Relaxed structures from a DFT study of these cases:
- MoO2Cl2 adsorbed on a full inhibitor layer of (diethylamino)trimethylsilane (bound by SiMe3(NEt2) + H* → SiC3H9* + C4H11N; 2.7 per nm²) on amorphous Al2O3 with 7.2 OH per nm²
- the reaction O-H* + MoO2Cl2 → O-MoO2Cl* + HCl at a full inhibitor layer of (diethylamino)trimethylsilane (bound by SiMe3(NEt2) + H* → SiC3H9* + C4H11N; 2.7 per nm²) on amorphous Al2O3 with 7.2 OH per nm²
- the reaction O-[C3H9Si]* + MoO2Cl2 → O-MoOCl2(O[C3H9Si])* at a full inhibitor layer of (diethylamino)trimethylsilane (bound by SiMe3(NEt2) + H* → SiC3H9* + C4H11N; 2.7 per nm²) on amorphous Al2O3 with 7.2 OH per nm²
- MoO2Cl2 adsorbed on a full inhibitor layer of (diethylamino)trimethylsilane (bound by SiMe3(NEt2) + H* → SiC3H9* + C4H11N; 2.7 per nm²), less one molecule per cell, on amorphous Al2O3 with 7.2 OH per nm²
- the reaction O-H* + MoO2Cl2 → O-MoO2Cl* + HCl at a full inhibitor layer of (diethylamino)trimethylsilane (bound by SiMe3(NEt2) + H* → SiC3H9* + C4H11N; 2.7 per nm²), less one molecule per cell, on amorphous Al2O3 with 7.2 OH per nm²
- the reaction O-[C3H9Si]* + MoO2Cl2 → O-MoO2Cl* + [C3H9Si]Cl at a full inhibitor layer of (diethylamino)trimethylsilane (bound by SiMe3(NEt2) + H* → SiC3H9* + C4H11N; 2.7 per nm²), less one molecule per cell, on amorphous Al2O3 with 7.2 OH per nm²

They can include metastable forms and reference structures, such as a clean host or a free molecule. Learned potentials proposed many of the starting structures, and made any amorphous part.

A slab (Al36C6H30O61Si2), relaxed in r2SCAN+rVV10 with the first 52 atoms held:
135
Lattice="10.3634 0 0 -0.0736 10.699 0 0 0 27.5" pbc="T T F"
H 0.559 4.656 6
H 9.607 0.713 6.199
H 5.632 10.403 6.731
O 0.467 5.129 6.829
O 9.748 10.666 6.761
H 9.216 6.821 7.071
O 5.081 10.394 7.52
H 5.85 3.325 7.611
H 1.074 0.032 7.696
O 8.667 6.339 7.703
O 9.895 2.857 7.856
O 7.309 9.059 7.923
O 7.394 1.112 8.008
O 5.21 2.731 8.013
O 2.407 3.369 8.13
Al 9.449 4.684 8.081
Al 1.776 5.05 8.104
O 2.843 6.349 8.106
Al 8.641 10.293 8.097
O 1.708 0.529 8.281
Al 1.059 2.227 8.485
Al 5.694 1.061 8.626
O 7.882 4.029 8.639
O 9.609 8.793 8.656
Al 8.473 2.212 8.85
Al 5.698 9.097 8.78
Al 8.071 7.672 8.858
O 3.776 9.044 9.201
Al 3.864 3.176 9.336
O 0.419 4.942 9.326
O 9.387 0.712 9.424
Al 3.141 7.388 9.432
O 4.031 1.361 9.509
O 6.329 7.542 9.528
Al 2.936 10.63 9.5
O 5.972 10.427 9.972
Al 6.879 4.149 10.114
O 0.801 2.328 10.245
O 5.134 4.168 10.174
Al 10.305 8.272 10.16
O 1.593 7.613 10.329
O 9.011 7.104 10.36
O 7.605 2.534 10.503
O 2.728 4.054 10.619
Al 0.226 0.58 10.739
O 4.096 6.629 10.674
Al 0.954 4.024 10.781
O 1.936 10.629 10.955
O 7.274 5.504 11.122
Al 5.875 6.843 11.183
O 9.971 9.604 11.252
Al 4.009 4.947 11.604
Al 5.879 10.12 11.643
Al 8.894 5.928 11.7
O 10.07 4.555 11.96
Al 8.002 1.816 12.094
Al 1.991 7.278 12.078
O 9.725 1.321 12.197
O 6.37 8.452 12.203
O 4.382 10.539 12.503
O 6.874 0.548 12.586
O 2.469 5.648 12.558
O 5.235 5.974 12.619
O 0.277 7.431 12.659
Al 2.545 10.4 12.693
O 4.481 3.598 12.806
Al 10.1 9.139 12.903
O 2.735 8.532 13.072
O 7.588 3.122 13.168
O 2.292 1.446 13.287
O 8.628 5.93 13.508
O 0.88 10.249 13.529
Al 0.368 1.237 13.711
Al 3.496 2.547 13.797
Al 5.998 3.333 13.802
Al 9.715 4.351 13.831
Al 7.074 8.525 13.886
Al 5.356 0.227 14.047
O 8.825 8.588 13.962
Al 2.262 5.393 14.289
Al 5.141 6.16 14.322
O 0.239 2.901 14.365
Al 9.948 7.059 14.434
O 5.048 1.907 14.496
O 0.564 5.54 14.56
H 1.61 3.343 14.83
O 2.579 3.719 14.803
O 6.52 7.139 14.8
O 6.624 9.998 14.809
O 9.398 0.872 14.922
O 6.022 4.719 14.921
O 3.493 6.559 14.856
O 3.858 9.999 14.9
Al 2.837 8.343 14.951
Al 7.634 5.604 15.065
O 0.961 8.08 15.172
O 8.641 4.146 15.34
Al 8.047 10.67 15.727
Al 9.249 2.519 15.791
H 3.796 10.174 15.854
O 8.863 6.705 15.959
H 0.721 8.507 16.005
H 1.649 0.367 16.406
O 7.641 1.611 16.362
H 2.767 1.742 16.582
H 9.383 6.206 16.603
O 3.041 8.499 16.696
H 8.408 8.609 16.81
O 8.576 9.55 16.906
C 2.153 1.018 17.128
H 7.155 1.823 17.16
O 10.177 2.643 17.228
H 4.148 5.532 17.332
H 1.133 6.045 17.385
H 2.82 0.387 17.721
H 5.281 6.772 17.887
C 4.309 6.309 18.083
H 0.477 7.527 18.129
Si 2.962 7.613 18.057
Si 0.894 1.92 18.195
C 1.279 6.782 18.182
H 2.319 3.919 18.559
H 9.861 10.6 18.772
H 4.367 5.816 19.058
H 1.168 6.253 19.131
C 1.807 3.201 19.203
C 0.039 0.714 19.333
C 3.185 8.74 19.528
H 4.139 9.273 19.475
H 2.387 9.484 19.575
H 2.558 2.733 19.845
H 1.123 3.759 19.847
H 9.614 1.224 19.895
H 0.728 0.281 20.063
H 3.171 8.179 20.466

A slab (Al36C6Cl2H30MoO63Si2), relaxed in r2SCAN+rVV10 with the first 52 atoms held:
140
Lattice="10.3634 0 0 -0.0736 10.699 0 0 0 27.5" pbc="T T F"
H 0.559 4.656 6
H 9.607 0.713 6.199
H 5.632 10.403 6.731
O 0.467 5.129 6.829
O 9.748 10.666 6.761
H 9.216 6.821 7.071
O 5.081 10.394 7.52
H 5.85 3.325 7.611
H 1.074 0.032 7.696
O 8.667 6.339 7.703
O 9.895 2.857 7.856
O 7.309 9.059 7.923
O 7.394 1.112 8.008
O 5.21 2.731 8.013
O 2.407 3.369 8.13
Al 9.449 4.684 8.081
Al 1.776 5.05 8.104
O 2.843 6.349 8.106
Al 8.641 10.293 8.097
O 1.708 0.529 8.281
Al 1.059 2.227 8.485
Al 5.694 1.061 8.626
O 7.882 4.029 8.639
O 9.609 8.793 8.656
Al 8.473 2.212 8.85
Al 5.698 9.097 8.78
Al 8.071 7.672 8.858
O 3.776 9.044 9.201
Al 3.864 3.176 9.336
O 0.419 4.942 9.326
O 9.387 0.712 9.424
Al 3.141 7.388 9.432
O 4.031 1.361 9.509
O 6.329 7.542 9.528
Al 2.936 10.63 9.5
O 5.972 10.427 9.972
Al 6.879 4.149 10.114
O 0.801 2.328 10.245
O 5.134 4.168 10.174
Al 10.305 8.272 10.16
O 1.593 7.613 10.329
O 9.011 7.104 10.36
O 7.605 2.534 10.503
O 2.728 4.054 10.619
Al 0.226 0.58 10.739
O 4.096 6.629 10.674
Al 0.954 4.024 10.781
O 1.936 10.629 10.955
O 7.274 5.504 11.122
Al 5.875 6.843 11.183
O 9.971 9.604 11.252
Al 4.009 4.947 11.604
Al 5.887 10.124 11.65
Al 8.892 5.932 11.702
O 10.068 4.556 11.956
Al 8.012 1.817 12.087
Al 1.986 7.279 12.081
O 9.737 1.32 12.205
O 6.373 8.449 12.203
O 4.382 10.526 12.53
O 6.896 0.548 12.572
O 2.471 5.649 12.556
O 5.234 5.971 12.617
O 0.269 7.431 12.656
Al 2.54 10.386 12.678
O 4.491 3.592 12.811
Al 10.095 9.137 12.905
O 2.735 8.529 13.079
O 7.604 3.118 13.17
O 2.308 1.43 13.303
O 8.621 5.94 13.508
O 0.888 10.24 13.515
Al 0.393 1.23 13.712
Al 3.506 2.543 13.804
Al 6.013 3.315 13.811
Al 9.714 4.354 13.821
Al 7.079 8.505 13.885
O 8.827 8.607 13.981
Al 5.321 0.194 14.083
Al 2.263 5.394 14.286
Al 5.146 6.147 14.32
O 0.237 2.895 14.358
Al 9.939 7.051 14.44
O 5.047 1.887 14.502
O 0.566 5.534 14.547
H 1.622 3.343 14.837
O 2.585 3.719 14.802
O 6.512 7.134 14.808
O 6.638 9.997 14.784
O 6.029 4.708 14.923
O 3.499 6.548 14.863
O 9.464 0.839 14.955
Al 2.831 8.323 14.964
O 3.942 9.888 14.981
Al 7.64 5.603 15.092
O 0.955 8.068 15.149
O 8.669 4.161 15.331
Al 8.076 0.065 15.641
Al 9.272 2.538 15.775
O 8.857 6.722 15.947
H 4.005 9.958 15.953
H 0.805 8.35 16.061
O 7.588 1.709 16.183
H 1.805 0.467 16.362
H 2.873 1.865 16.639
H 9.336 6.289 16.664
O 2.905 8.444 16.728
H 6.999 2.046 16.865
O 8.323 9.762 17.047
C 2.253 1.108 17.129
O 10.156 2.58 17.24
H 3.869 5.413 17.358
H 0.97 5.995 17.353
H 2.914 0.472 17.726
O 5.601 9.333 17.674
H 5.072 6.641 17.828
C 4.107 6.195 18.086
H 0.306 7.485 18.079
Si 2.797 7.552 18.078
Si 0.927 1.916 18.191
H 5.78 4.64 18.237
C 1.102 6.734 18.152
Cl 6.889 3.983 18.341
Mo 7.147 9.348 18.375
H 2.177 4.014 18.599
H 10.253 10.401 18.77
H 4.177 5.744 19.08
H 0.951 6.212 19.099
C 1.741 3.236 19.229
C 0.175 0.626 19.315
Cl 7.619 7.35 19.345
O 7.138 10.577 19.531
C 2.987 8.612 19.596
H 3.938 9.146 19.601
H 2.188 9.355 19.643
H 9.599 0.981 19.743
H 2.543 2.813 19.841
H 1.025 3.714 19.901
H 0.846 0.382 20.142
H 2.93 8.008 20.505

A slab (Al36C6ClH29MoO63Si2), relaxed in r2SCAN+rVV10 with the first 52 atoms held:
138
Lattice="10.3634 0 0 -0.0736 10.699 0 0 0 27.5" pbc="T T F"
H 0.559 4.656 6
H 9.607 0.713 6.199
H 5.632 10.403 6.731
O 0.467 5.129 6.829
O 9.748 10.666 6.761
H 9.216 6.821 7.071
O 5.081 10.394 7.52
H 5.85 3.325 7.611
H 1.074 0.032 7.696
O 8.667 6.339 7.703
O 9.895 2.857 7.856
O 7.309 9.059 7.923
O 7.394 1.112 8.008
O 5.21 2.731 8.013
O 2.407 3.369 8.13
Al 9.449 4.684 8.081
Al 1.776 5.05 8.104
O 2.843 6.349 8.106
Al 8.641 10.293 8.097
O 1.708 0.529 8.281
Al 1.059 2.227 8.485
Al 5.694 1.061 8.626
O 7.882 4.029 8.639
O 9.609 8.793 8.656
Al 8.473 2.212 8.85
Al 5.698 9.097 8.78
Al 8.071 7.672 8.858
O 3.776 9.044 9.201
Al 3.864 3.176 9.336
O 0.419 4.942 9.326
O 9.387 0.712 9.424
Al 3.141 7.388 9.432
O 4.031 1.361 9.509
O 6.329 7.542 9.528
Al 2.936 10.63 9.5
O 5.972 10.427 9.972
Al 6.879 4.149 10.114
O 0.801 2.328 10.245
O 5.134 4.168 10.174
Al 10.305 8.272 10.16
O 1.593 7.613 10.329
O 9.011 7.104 10.36
O 7.605 2.534 10.503
O 2.728 4.054 10.619
Al 0.226 0.58 10.739
O 4.096 6.629 10.674
Al 0.954 4.024 10.781
O 1.936 10.629 10.955
O 7.274 5.504 11.122
Al 5.875 6.843 11.183
O 9.971 9.604 11.252
Al 4.009 4.947 11.604
Al 5.883 10.126 11.648
Al 8.894 5.929 11.699
O 10.066 4.551 11.955
Al 8.012 1.817 12.088
Al 1.988 7.278 12.079
O 9.735 1.319 12.205
O 6.37 8.453 12.204
O 4.382 10.532 12.529
O 6.89 0.551 12.575
O 2.47 5.648 12.554
O 5.235 5.971 12.619
O 0.269 7.429 12.652
Al 2.54 10.39 12.679
O 4.492 3.591 12.81
Al 10.098 9.136 12.904
O 2.733 8.534 13.073
O 7.609 3.118 13.175
O 2.308 1.431 13.307
O 8.621 5.931 13.505
O 0.886 10.243 13.518
Al 0.389 1.23 13.714
Al 3.509 2.542 13.807
Al 6.013 3.322 13.807
Al 9.706 4.345 13.824
Al 7.079 8.511 13.883
O 8.827 8.604 13.973
Al 5.333 0.2 14.079
Al 2.261 5.395 14.285
Al 5.145 6.151 14.323
O 0.231 2.893 14.362
Al 9.944 7.047 14.432
O 5.056 1.892 14.503
O 0.562 5.526 14.543
H 1.629 3.344 14.846
O 2.587 3.72 14.801
O 6.514 7.138 14.804
O 6.646 10.004 14.79
O 6.033 4.712 14.921
O 3.497 6.553 14.852
O 9.455 0.843 14.961
Al 2.833 8.325 14.958
O 3.947 9.894 14.972
Al 7.642 5.606 15.081
O 0.958 8.063 15.141
O 8.657 4.153 15.349
Al 8.093 0.04 15.666
Al 9.286 2.536 15.792
O 8.861 6.723 15.931
H 3.999 9.957 15.945
H 0.816 8.331 16.059
O 7.617 1.676 16.266
H 1.929 0.557 16.373
H 2.955 1.966 16.736
H 9.339 6.305 16.658
O 2.905 8.455 16.719
H 7.039 1.94 16.983
O 8.363 9.672 17.017
C 2.335 1.18 17.178
O 10.201 2.587 17.234
H 3.745 5.319 17.33
H 0.947 6.014 17.351
H 5.032 6.492 17.624
O 5.66 9.137 17.624
H 2.984 0.536 17.779
C 4.07 6.126 17.992
C 1.098 6.758 18.142
H 0.32 7.527 18.066
Si 2.82 7.525 18.051
Si 0.946 1.917 18.212
Mo 7.216 9.043 18.289
H -0.063 10.358 18.648
H 2.133 4.022 18.764
H 4.239 5.693 18.981
Cl 7.666 6.926 19.004
H 0.938 6.246 19.094
C 0.182 0.559 19.244
C 1.664 3.22 19.337
C 3.053 8.563 19.581
H 4.019 9.068 19.589
H 2.276 9.328 19.64
O 7.233 10.087 19.614
H 9.582 0.869 19.656
H 2.423 2.794 19.998
H 0.889 3.668 19.965
H 0.827 0.288 20.083
H 2.981 7.951 20.484

A slab (Al36C6Cl2H30MoO63Si2), relaxed in r2SCAN+rVV10 with the first 52 atoms held:
140
Lattice="10.3634 0 0 -0.0736 10.699 0 0 0 27.5" pbc="T T F"
H 0.559 4.656 6
H 9.607 0.713 6.199
H 5.632 10.403 6.731
O 0.467 5.129 6.829
O 9.748 10.666 6.761
H 9.216 6.821 7.071
O 5.081 10.394 7.52
H 5.85 3.325 7.611
H 1.074 0.032 7.696
O 8.667 6.339 7.703
O 9.895 2.857 7.856
O 7.309 9.059 7.923
O 7.394 1.112 8.008
O 5.21 2.731 8.013
O 2.407 3.369 8.13
Al 9.449 4.684 8.081
Al 1.776 5.05 8.104
O 2.843 6.349 8.106
Al 8.641 10.293 8.097
O 1.708 0.529 8.281
Al 1.059 2.227 8.485
Al 5.694 1.061 8.626
O 7.882 4.029 8.639
O 9.609 8.793 8.656
Al 8.473 2.212 8.85
Al 5.698 9.097 8.78
Al 8.071 7.672 8.858
O 3.776 9.044 9.201
Al 3.864 3.176 9.336
O 0.419 4.942 9.326
O 9.387 0.712 9.424
Al 3.141 7.388 9.432
O 4.031 1.361 9.509
O 6.329 7.542 9.528
Al 2.936 10.63 9.5
O 5.972 10.427 9.972
Al 6.879 4.149 10.114
O 0.801 2.328 10.245
O 5.134 4.168 10.174
Al 10.305 8.272 10.16
O 1.593 7.613 10.329
O 9.011 7.104 10.36
O 7.605 2.534 10.503
O 2.728 4.054 10.619
Al 0.226 0.58 10.739
O 4.096 6.629 10.674
Al 0.954 4.024 10.781
O 1.936 10.629 10.955
O 7.274 5.504 11.122
Al 5.875 6.843 11.183
O 9.971 9.604 11.252
Al 4.009 4.947 11.604
Al 5.889 10.103 11.642
Al 8.883 5.937 11.707
O 10.064 4.552 11.947
Al 8.008 1.803 12.084
Al 1.999 7.289 12.081
O 9.733 1.308 12.219
O 6.37 8.431 12.205
O 4.388 10.547 12.493
O 6.882 0.537 12.583
O 2.474 5.655 12.56
O 5.241 5.966 12.621
O 0.297 7.47 12.675
Al 2.555 10.395 12.689
O 4.493 3.59 12.799
Al 10.101 9.161 12.905
O 2.761 8.538 13.066
O 7.613 3.074 13.203
O 2.298 1.457 13.307
O 8.646 5.994 13.485
O 0.903 10.249 13.524
Al 0.405 1.238 13.722
Al 3.514 2.553 13.805
Al 6.015 3.356 13.796
Al 9.684 4.409 13.805
Al 7.074 8.452 13.889
Al 5.371 0.225 14.027
O 8.814 8.699 13.979
Al 2.263 5.416 14.297
Al 5.153 6.135 14.328
O 0.174 2.9 14.389
Al 9.95 7.049 14.418
O 5.066 1.905 14.504
O 0.566 5.525 14.551
O 2.588 3.728 14.804
O 6.604 9.951 14.777
H 1.639 3.366 14.861
O 5.997 4.695 14.948
O 3.507 6.565 14.857
O 6.48 7.136 14.886
Al 2.843 8.338 14.946
O 3.864 10.005 14.899
O 9.498 0.824 15.014
O 0.998 8.05 15.167
O 8.637 4.193 15.283
Al 7.567 5.624 15.445
Al 9.125 2.516 15.638
Al 8.068 10.579 15.621
H 3.813 10.186 15.849
O 8.91 6.827 15.898
H 0.882 8.176 16.119
O 7.569 1.548 16.172
H 8.683 7.662 16.364
H 6.758 1.855 16.582
O 2.971 8.495 16.711
O 8.506 9.396 16.817
H 1.604 1.626 16.903
H 3.362 1.587 17.12
H 5.154 6.128 17.233
H 2.395 0.096 17.319
O 7.458 5.143 17.348
H 5.957 9.037 17.3
O 9.603 2.974 17.352
C 2.414 1.178 17.485
H 3.549 5.629 17.775
H 8.353 9.545 17.75
C 4.385 6.301 17.985
Si 3.81 8.073 18.041
Mo 8.904 4.462 18.101
C 5.301 9.211 18.158
H 5.005 10.266 18.156
Cl 0.047 6.107 18.452
H 4.811 5.997 18.946
H 5.882 9.037 19.068
H 10.086 1.319 19.256
Si 2.16 1.567 19.292
Cl 2.084 3.64 19.458
H 2.102 9.143 19.522
O 8.419 3.991 19.632
C 2.734 8.255 19.561
H 2.078 7.39 19.672
H 0.408 10.529 19.844
C 0.521 0.921 19.886
H 4.512 1.556 20.02
C 3.6 1.053 20.35
H 3.698 10.676 20.32
H 3.339 8.314 20.47
H 0.328 1.229 20.915
H 3.423 1.342 21.388

A slab (Al36C3ClH21MoO63Si), relaxed in r2SCAN+rVV10 with the first 52 atoms held:
126
Lattice="10.3634 0 0 -0.0736 10.699 0 0 0 27.5" pbc="T T F"
H 0.559 4.656 6
H 9.607 0.713 6.199
H 5.632 10.403 6.731
O 0.467 5.129 6.829
O 9.748 10.666 6.761
H 9.216 6.821 7.071
O 5.081 10.394 7.52
H 5.85 3.325 7.611
H 1.074 0.032 7.696
O 8.667 6.339 7.703
O 9.895 2.857 7.856
O 7.309 9.059 7.923
O 7.394 1.112 8.008
O 5.21 2.731 8.013
O 2.407 3.369 8.13
Al 9.449 4.684 8.081
Al 1.776 5.05 8.104
O 2.843 6.349 8.106
Al 8.641 10.293 8.097
O 1.708 0.529 8.281
Al 1.059 2.227 8.485
Al 5.694 1.061 8.626
O 7.882 4.029 8.639
O 9.609 8.793 8.656
Al 8.473 2.212 8.85
Al 5.698 9.097 8.78
Al 8.071 7.672 8.858
O 3.776 9.044 9.201
Al 3.864 3.176 9.336
O 0.419 4.942 9.326
O 9.387 0.712 9.424
Al 3.141 7.388 9.432
O 4.031 1.361 9.509
O 6.329 7.542 9.528
Al 2.936 10.63 9.5
O 5.972 10.427 9.972
Al 6.879 4.149 10.114
O 0.801 2.328 10.245
O 5.134 4.168 10.174
Al 10.305 8.272 10.16
O 1.593 7.613 10.329
O 9.011 7.104 10.36
O 7.605 2.534 10.503
O 2.728 4.054 10.619
Al 0.226 0.58 10.739
O 4.096 6.629 10.674
Al 0.954 4.024 10.781
O 1.936 10.629 10.955
O 7.274 5.504 11.122
Al 5.875 6.843 11.183
O 9.971 9.604 11.252
Al 4.009 4.947 11.604
Al 5.891 10.104 11.64
Al 8.888 5.937 11.707
O 10.06 4.545 11.946
Al 8.009 1.809 12.088
Al 1.995 7.282 12.078
O 9.729 1.307 12.213
O 6.365 8.427 12.194
O 4.385 10.544 12.48
O 6.874 0.551 12.581
O 2.477 5.654 12.567
O 5.239 5.972 12.629
O 0.29 7.457 12.662
Al 2.554 10.394 12.689
O 4.504 3.594 12.799
Al 10.099 9.15 12.903
O 2.756 8.534 13.059
O 7.639 3.07 13.245
O 2.285 1.46 13.298
O 8.638 5.977 13.487
O 0.899 10.243 13.525
Al 0.391 1.228 13.715
Al 3.507 2.555 13.785
Al 6.018 3.345 13.816
Al 9.663 4.402 13.812
Al 7.064 8.426 13.876
Al 5.357 0.224 14.019
O 8.802 8.673 13.957
Al 2.253 5.421 14.303
Al 5.147 6.125 14.337
O 0.138 2.883 14.389
Al 9.933 7.038 14.41
O 5.047 1.902 14.491
O 0.553 5.514 14.542
O 2.575 3.724 14.794
O 6.579 9.921 14.751
H 1.631 3.363 14.857
O 3.501 6.566 14.876
O 6.474 7.126 14.897
Al 2.827 8.347 14.934
O 3.838 10.028 14.871
O 9.463 0.794 14.989
O 5.996 4.687 14.966
O 0.986 8.031 15.143
O 8.656 4.21 15.346
Al 7.551 5.63 15.494
Al 9.072 2.482 15.599
Al 8.021 10.568 15.596
H 3.771 10.209 15.821
O 8.905 6.844 15.907
O 7.487 1.545 16.067
H 0.894 8.148 16.099
H 8.656 7.685 16.352
H 6.754 1.811 16.624
O 2.901 8.575 16.685
O 8.371 9.4 16.829
O 9.494 2.82 17.35
O 7.498 5.188 17.378
H 5.752 9.655 17.354
H 5.263 6.684 17.604
H 8.809 9.648 17.644
H 4.633 0.151 17.932
Mo 8.986 4.426 17.99
Cl 0.483 5.725 18.083
Si 3.678 8.52 18.111
C 4.996 9.862 18.117
H 3.752 6.052 18.261
C 4.486 6.857 18.353
H 5.514 9.919 19.078
H 4.959 6.765 19.333
H 1.98 9.836 19.344
H 1.67 8.105 19.509
C 2.457 8.862 19.481
O 8.648 4.131 19.6
H 2.942 8.868 20.46
